Relaxed point defects in Zn2Mg4As3N9 (Cmc21)

Each is one defect in a periodic cell, named by the atoms that it adds and removes. Nearby atoms may have rearranged, and its site needn't be the most stable one. Unless it was free, the lattice is the bulk crystal's, which may come from another functional.

One Mg vacancy (As12Mg15N36Zn8, charge -2), loosely relaxed in r2SCAN:
71
Lattice="-9.8126 0 0 -4.9063 -8.5165 0 0 0 10.1824" pbc="T T T"
As -9.8 -6.553 0.01
Mg -8.173 -3.723 0.025
Mg -6.436 -0.893 0.04
Zn -13.064 -6.598 0.061
Zn -6.543 -6.644 0.058
Mg -11.508 -3.675 0.052
N -9.845 -6.384 1.88
N -4.913 -3.627 1.86
N -9.781 -0.798 1.86
N -13.223 -6.758 2.092
N -6.357 -6.76 2.079
N -11.31 -3.868 2.117
N -8.331 -3.875 2.103
N -6.358 -1.059 2.108
Mg -8.178 -7.609 2.42
As -4.891 -7.594 2.544
N -3.406 -1.076 2.501
Mg -11.431 -7.589 2.593
Mg -6.545 -4.784 2.564
Mg -3.281 -4.766 2.567
As -9.823 -4.688 2.576
Zn -8.145 -1.909 2.595
As -4.899 -1.932 2.6
Zn -1.623 -1.902 2.562
N -4.882 -7.734 4.411
N -9.826 -4.86 4.433
N -5.012 -2.168 4.457
N -8.332 -7.401 4.575
N -6.42 -4.694 4.644
N -3.441 -4.639 4.633
N -8.304 -1.763 4.624
N -1.433 -1.772 4.626
N -11.272 -7.435 4.664
Mg -3.293 -0.934 4.913
Zn -13.066 -6.592 5.149
As -9.782 -6.582 5.113
Zn -6.562 -6.641 5.149
As -4.947 -3.855 5.127
Mg -11.474 -3.729 5.12
Mg -8.172 -3.744 5.141
As -9.788 -0.949 5.101
Mg -6.542 -0.918 5.148
N -9.79 -6.418 6.979
N -4.942 -3.68 6.97
N -9.78 -0.804 6.96
N -3.452 -1.119 7.068
N -13.24 -6.754 7.164
N -6.403 -6.806 7.173
N -11.317 -3.884 7.167
N -8.332 -3.876 7.212
N -6.374 -1.065 7.189
As -4.901 -7.595 7.641
Mg -11.441 -7.591 7.672
Mg -6.571 -4.821 7.705
Mg -3.275 -4.775 7.681
As -9.834 -4.688 7.671
Zn -8.14 -1.915 7.734
As -4.904 -1.945 7.661
Zn -1.698 -1.9 7.737
Mg -8.158 -7.713 7.792
N -4.873 -7.719 9.496
N -9.863 -4.818 9.519
N -4.998 -2.162 9.459
N -11.281 -7.41 9.731
N -3.43 -4.647 9.74
N -1.396 -1.786 9.689
N -8.242 -1.719 9.745
N -8.332 -7.359 9.788
N -6.403 -4.68 9.766
As -4.922 -3.806 10.178
As -9.783 -0.956 10.162

One Mg vacancy (As12Mg15N36Zn8), loosely relaxed in r2SCAN:
71
Lattice="-9.8126 0 0 -4.9063 -8.5165 0 0 0 10.1824" pbc="T T T"
As -9.705 -6.576 0
Mg -11.479 -3.71 0.045
Zn -13.028 -6.603 0.066
Zn -6.197 -6.576 0.133
Mg -8.133 -3.743 0.051
Mg -6.445 -0.877 0.055
N -4.896 -3.597 1.849
N -9.821 -6.365 1.919
N -9.79 -0.82 1.903
N -6.395 -6.786 2.081
N -13.259 -6.736 2.081
N -8.303 -3.857 2.12
N -11.294 -3.816 2.099
N -6.356 -1.036 2.113
Mg -11.443 -7.555 2.55
As -4.891 -7.617 2.548
Mg -6.527 -4.77 2.567
As -9.803 -4.663 2.561
Mg -3.27 -4.748 2.563
Zn -8.132 -1.9 2.599
As -4.908 -1.907 2.603
N -3.405 -1.016 2.558
Mg -8.196 -7.531 2.67
Zn -1.618 -1.892 2.669
N -4.902 -7.725 4.417
N -9.815 -4.837 4.428
N -5.03 -2.164 4.445
N -11.287 -7.408 4.633
N -6.407 -4.684 4.632
N -3.435 -4.633 4.632
N -8.297 -1.744 4.624
N -8.335 -7.396 4.811
N -1.44 -1.777 4.755
Mg -3.338 -0.969 4.855
As -9.848 -6.529 5.133
Mg -11.465 -3.778 5.11
As -4.939 -3.845 5.118
Mg -8.157 -3.728 5.125
As -9.757 -0.925 5.108
Mg -6.544 -0.886 5.139
Zn -13.074 -6.584 5.153
Zn -6.489 -6.586 5.161
N -9.863 -6.362 7.001
N -4.939 -3.668 6.96
N -3.487 -1.117 7.033
N -9.785 -0.798 6.982
Mg -8.184 -7.637 7.192
N -13.243 -6.755 7.174
N -6.381 -6.774 7.211
N -8.317 -3.861 7.192
N -11.319 -3.849 7.216
Zn -1.703 -1.898 7.189
N -6.379 -1.037 7.179
As -4.936 -1.947 7.634
Mg -11.456 -7.579 7.728
As -4.892 -7.593 7.675
Mg -6.559 -4.792 7.7
Mg -3.282 -4.774 7.681
As -9.81 -4.643 7.701
Zn -8.115 -1.913 7.742
N -5.042 -2.164 9.433
N -4.846 -7.809 9.511
N -9.846 -4.773 9.531
N -2.735 -0.101 9.602
N -3.414 -4.627 9.741
N -11.254 -7.388 9.782
N -6.381 -4.712 9.769
N -8.191 -1.755 9.754
N -2.768 -1.125 10.059
As -4.909 -3.789 10.179
As -9.78 -1.129 10.171

One Mg vacancy (As12Mg15N36Zn8, charge +2), loosely relaxed in r2SCAN:
71
Lattice="-9.8126 0 0 -4.9063 -8.5165 0 0 0 10.1824" pbc="T T T"
Mg -8.224 -3.747 0.038
Zn -13.047 -6.558 0.062
Zn -6.253 -6.44 0.146
As -9.847 -0.818 0.127
N -2.851 -1.788 0.644
N -3.156 -1.117 1.748
N -9.744 -6.437 1.828
N -4.876 -3.641 1.816
N -9.758 -0.754 1.948
N -6.338 -1.04 2.047
N -13.235 -6.736 2.084
N -6.358 -6.735 2.075
N -11.25 -3.896 2.058
N -8.302 -3.852 2.109
Mg -11.415 -7.55 2.526
As -9.767 -4.737 2.54
As -4.929 -1.975 2.469
Mg -8.116 -7.555 2.556
As -4.88 -7.535 2.618
Mg -3.23 -4.762 2.588
Mg -6.536 -4.746 2.585
Zn -8.127 -1.922 2.638
Zn -1.327 -2.053 2.76
N -4.828 -2.057 4.31
N -9.793 -4.874 4.403
N -4.927 -7.685 4.457
N -8.332 -7.455 4.614
N -11.286 -7.419 4.606
N -6.375 -4.599 4.632
N -3.39 -4.625 4.644
N -8.338 -1.72 4.635
N -1.488 -1.745 4.675
Zn -13.054 -6.586 5.15
As -9.812 -6.581 5.084
As -4.875 -3.797 5.082
Mg -8.169 -3.718 5.122
As -9.81 -0.903 5.131
Mg -6.533 -0.887 5.092
Zn -6.573 -6.554 5.17
Mg -11.432 -3.753 5.168
Mg -3.273 -0.898 5.188
N -9.846 -6.38 6.946
N -4.916 -3.582 6.916
N -9.891 -0.786 6.998
N -13.295 -6.754 7.16
N -6.458 -6.738 7.215
N -8.349 -3.841 7.178
N -6.438 -1.033 7.152
N -3.491 -1.026 7.241
N -11.325 -3.833 7.253
Mg -8.244 -7.57 7.637
As -4.959 -7.557 7.628
Mg -3.308 -4.765 7.623
Mg -6.565 -4.724 7.646
Zn -1.769 -1.909 7.628
Mg -11.493 -7.565 7.663
As -9.82 -4.667 7.672
Zn -8.209 -1.898 7.685
As -4.986 -1.895 7.669
N -5.16 -2.144 9.445
N -4.963 -7.699 9.51
N -9.837 -4.882 9.498
N -11.323 -7.422 9.741
N -3.492 -4.66 9.67
N -6.45 -4.635 9.724
N -8.524 -1.768 9.717
N -1.777 -1.678 10.043
As -9.732 -6.669 10.1
As -4.942 -3.784 10.13
Mg -11.521 -3.859 10.175
Mg -6.625 -0.903 10.16

One Mg vacancy (As12Mg15N36Zn8, charge +4), loosely relaxed in r2SCAN:
71
Lattice="-9.8126 0 0 -4.9063 -8.5165 0 0 0 10.1824" pbc="T T T"
Mg -8.203 -3.792 0.047
Zn -12.992 -6.533 0.095
Zn -6.258 -6.472 0.133
As -9.559 -0.75 0.124
N -2.626 -1.266 0.663
N -3.16 -0.961 1.672
N -9.791 -6.429 1.841
N -4.895 -3.649 1.846
N -9.767 -0.76 1.905
N -11.267 -3.869 2.004
N -6.432 -1.05 2.004
N -6.396 -6.781 2.057
N -13.258 -6.73 2.089
N -8.31 -3.87 2.111
Mg -11.448 -7.55 2.546
As -9.796 -4.736 2.529
Mg -8.183 -7.475 2.613
As -4.903 -7.52 2.624
Mg -6.574 -4.822 2.606
Mg -3.227 -4.752 2.602
As -5.248 -2.113 2.62
Zn -8.208 -1.967 2.671
Zn -1.289 -2.111 2.787
N -9.835 -4.873 4.388
N -4.945 -2.084 4.371
N -4.939 -7.689 4.45
N -11.3 -7.438 4.616
N -8.353 -7.438 4.647
N -6.392 -4.639 4.644
N -8.343 -1.727 4.638
N -3.399 -4.622 4.653
N -1.498 -1.747 4.67
Zn -13.05 -6.585 5.148
As -9.843 -6.573 5.097
As -4.899 -3.862 5.135
Mg -8.189 -3.743 5.114
As -9.814 -0.897 5.118
Mg -3.315 -0.9 5.123
Zn -6.588 -6.578 5.2
Mg -11.444 -3.771 5.194
Mg -6.582 -0.862 5.204
N -9.857 -6.376 6.952
N -4.924 -3.619 6.951
N -9.863 -0.791 6.975
N -13.279 -6.754 7.158
N -6.45 -6.758 7.236
N -8.339 -3.849 7.163
N -6.407 -1.043 7.246
N -3.485 -1.045 7.168
N -11.324 -3.831 7.291
Zn -1.744 -1.894 7.421
Mg -8.247 -7.592 7.563
As -4.94 -7.565 7.594
Zn -8.184 -1.922 7.619
Mg -11.481 -7.553 7.683
Mg -3.3 -4.776 7.654
As -9.805 -4.669 7.669
Mg -6.578 -4.748 7.655
As -4.934 -1.925 7.68
N -4.95 -7.726 9.491
N -9.805 -4.893 9.489
N -4.978 -2.143 9.481
N -6.432 -4.652 9.729
N -3.473 -4.663 9.717
N -8.403 -1.811 9.668
N -11.306 -7.428 9.756
N -1.931 -1.589 9.952
As -9.72 -6.67 10.117
Mg -11.477 -3.892 10.12
As -4.937 -3.8 10.123
Mg -6.486 -0.917 10.081

One Mg vacancy (As12Mg15N36Zn8, charge -1, atomic moments summing to 0.7 μB), loosely relaxed in r2SCAN:
71
Lattice="-9.8126 0 0 -4.9063 -8.5165 0 0 0 10.1824" pbc="T T T"
As -9.798 -6.57 0.017
Mg -8.175 -3.756 0.033
As -4.927 -3.807 0.005
As -9.708 -0.87 0.022
Mg -6.424 -0.904 0.032
Zn -13.053 -6.579 0.069
Zn -6.575 -6.609 0.076
Mg -11.514 -3.757 0.073
N -9.845 -6.391 1.885
N -4.916 -3.638 1.865
N -9.799 -0.783 1.859
N -13.229 -6.762 2.093
N -6.37 -6.758 2.092
N -11.309 -3.87 2.117
N -8.332 -3.873 2.104
N -6.363 -1.072 2.097
Mg -8.184 -7.616 2.448
N -3.394 -1.086 2.393
Mg -11.435 -7.6 2.594
As -4.901 -7.568 2.572
Mg -6.549 -4.78 2.58
Mg -3.282 -4.768 2.585
As -9.821 -4.692 2.576
Zn -8.136 -1.92 2.608
As -4.885 -1.932 2.578
Zn -1.636 -1.92 2.602
N -4.896 -7.727 4.429
N -9.826 -4.868 4.43
N -4.99 -2.156 4.44
N -8.342 -7.408 4.594
N -3.439 -4.642 4.647
N -8.31 -1.758 4.625
N -1.445 -1.772 4.635
N -11.279 -7.437 4.665
N -6.415 -4.681 4.653
Mg -3.296 -0.93 4.95
As -9.796 -6.583 5.12
As -4.941 -3.842 5.127
Mg -11.47 -3.737 5.123
Mg -8.176 -3.746 5.135
As -9.796 -0.949 5.095
Mg -6.536 -0.92 5.142
Zn -13.064 -6.593 5.155
Zn -6.575 -6.624 5.16
N -9.805 -6.404 6.983
N -4.938 -3.67 6.97
N -9.79 -0.799 6.961
N -3.451 -1.104 7.087
N -13.242 -6.758 7.175
N -6.405 -6.801 7.183
N -11.316 -3.869 7.186
N -8.33 -3.871 7.208
N -6.368 -1.063 7.191
As -4.905 -7.589 7.632
Zn -1.71 -1.893 7.646
Mg -11.439 -7.589 7.674
Mg -6.566 -4.811 7.7
Mg -3.281 -4.775 7.675
As -9.826 -4.683 7.673
Zn -8.132 -1.916 7.685
As -4.903 -1.947 7.665
Mg -8.181 -7.679 7.772
N -4.899 -7.703 9.508
N -9.861 -4.832 9.519
N -4.986 -2.164 9.46
N -1.257 -1.866 9.602
N -11.288 -7.419 9.738
N -3.441 -4.647 9.733
N -8.28 -1.748 9.716
N -8.33 -7.362 9.772
N -6.404 -4.672 9.762

One Mg vacancy (As12Mg15N36Zn8, charge +1, atomic moments summing to 0.7 μB), loosely relaxed in r2SCAN:
71
Lattice="-9.8126 0 0 -4.9063 -8.5165 0 0 0 10.1824" pbc="T T T"
As -9.822 -6.535 0.012
Mg -8.139 -3.758 0.032
Mg -11.511 -3.721 0.034
Mg -6.452 -0.889 0.016
Zn -13.068 -6.609 0.059
Zn -6.508 -6.62 0.063
N -2.697 -1.673 0.439
N -2.936 -0.809 1.124
N -9.732 -0.788 1.844
N -9.87 -6.385 1.877
N -4.892 -3.623 1.871
N -6.341 -6.771 2.083
N -13.225 -6.74 2.084
N -8.301 -3.888 2.114
N -11.264 -3.839 2.095
N -6.393 -1.048 2.109
Mg -8.169 -7.497 2.407
Mg -11.463 -7.568 2.611
As -4.871 -7.578 2.553
Mg -6.521 -4.8 2.587
Mg -3.255 -4.762 2.579
As -9.79 -4.708 2.575
As -4.973 -1.952 2.629
Zn -8.138 -1.93 2.598
Zn -1.183 -2.03 2.751
N -4.893 -7.723 4.419
N -9.812 -4.885 4.423
N -8.357 -7.475 4.525
N -4.949 -2.136 4.475
N -3.413 -4.64 4.644
N -8.335 -1.771 4.614
N -11.29 -7.446 4.672
N -6.39 -4.672 4.653
N -1.485 -1.746 4.658
As -9.801 -6.608 5.103
Mg -11.457 -3.778 5.144
Mg -8.159 -3.757 5.139
As -9.78 -0.91 5.109
Zn -13.069 -6.593 5.16
Zn -6.577 -6.636 5.154
As -4.91 -3.868 5.153
Mg -6.56 -0.917 5.16
Mg -3.312 -0.907 5.153
N -9.786 -6.409 6.966
N -4.902 -3.674 6.986
N -9.804 -0.818 6.966
N -13.25 -6.775 7.171
N -6.413 -6.816 7.17
N -11.301 -3.858 7.233
N -8.311 -3.873 7.199
N -6.35 -1.071 7.189
N -3.427 -1.092 7.212
Zn -1.673 -1.915 7.412
Mg -11.44 -7.594 7.666
As -4.913 -7.591 7.655
Mg -6.55 -4.821 7.69
Mg -3.269 -4.804 7.702
As -9.791 -4.686 7.672
As -4.909 -1.962 7.696
Zn -8.111 -1.929 7.708
Mg -8.174 -7.65 7.825
N -4.889 -7.77 9.505
N -9.855 -4.804 9.519
N -5.017 -2.18 9.479
N -11.282 -7.407 9.73
N -8.235 -1.758 9.724
N -8.324 -7.314 9.828
N -6.389 -4.7 9.764
N -3.425 -4.652 9.756
As -9.797 -1.042 10.116
As -4.926 -3.828 10.176

One Mg vacancy (As12Mg15N36Zn8, charge +3, atomic moments summing to 0.7 μB), loosely relaxed in r2SCAN:
71
Lattice="-9.8126 0 0 -4.9063 -8.5165 0 0 0 10.1824" pbc="T T T"
As -9.775 -6.676 0.041
As -4.818 -3.783 0.031
Mg -3.217 -0.966 0.038
Zn -6.551 -7.002 0.097
Zn -13.072 -6.551 0.071
N -7.777 -4.009 0.745
N -9.776 -6.447 1.875
N -4.859 -3.609 1.867
N -9.783 -0.774 1.853
N -6.372 -6.736 2.02
N -8.343 -3.886 1.958
N -11.341 -3.85 2.029
N -6.398 -1.072 2.02
N -13.224 -6.716 2.079
N -3.438 -1.044 2.099
As -4.881 -7.56 2.536
As -9.944 -4.751 2.511
Mg -11.46 -7.602 2.586
Mg -8.123 -7.592 2.649
Mg -6.44 -4.777 2.574
Mg -3.267 -4.753 2.632
As -4.915 -1.888 2.56
Zn -1.631 -1.865 2.582
Zn -8.155 -1.766 2.65
N -9.787 -4.829 4.331
N -4.909 -7.664 4.397
N -4.936 -2.057 4.417
N -11.263 -7.395 4.645
N -6.391 -4.61 4.599
N -8.319 -1.707 4.643
N -1.469 -1.727 4.6
N -8.293 -7.407 4.696
N -3.414 -4.573 4.697
Zn -13.072 -6.55 5.144
As -9.78 -6.556 5.082
As -4.929 -3.776 5.114
Mg -11.44 -3.683 5.143
Mg -8.153 -3.709 5.058
As -9.829 -0.871 5.063
Mg -3.267 -0.915 5.108
Zn -6.523 -6.528 5.209
Mg -6.527 -0.858 5.158
N -9.783 -6.332 6.941
N -9.831 -0.72 6.934
N -4.99 -3.602 6.987
N -13.227 -6.714 7.147
N -8.338 -3.781 7.107
N -3.443 -1.066 7.179
N -6.378 -6.655 7.251
N -11.297 -3.83 7.256
N -6.41 -1.01 7.288
Zn -8.186 -1.852 7.37
Mg -8.162 -7.577 7.602
Mg -11.433 -7.498 7.633
As -4.887 -7.506 7.648
Mg -3.293 -4.734 7.593
As -9.785 -4.624 7.579
Mg -6.65 -4.691 7.743
As -4.912 -1.9 7.655
Zn -1.628 -1.843 7.707
N -4.853 -7.685 9.497
N -4.915 -2.081 9.513
N -9.584 -4.843 9.587
N -8.338 -7.506 9.685
N -11.285 -7.371 9.704
N -3.36 -4.611 9.686
N -1.365 -1.702 9.709
N -8.189 -4.46 9.808
As -9.599 -0.975 10.126
Mg -6.524 -0.885 10.148
Mg -11.359 -3.669 10.153
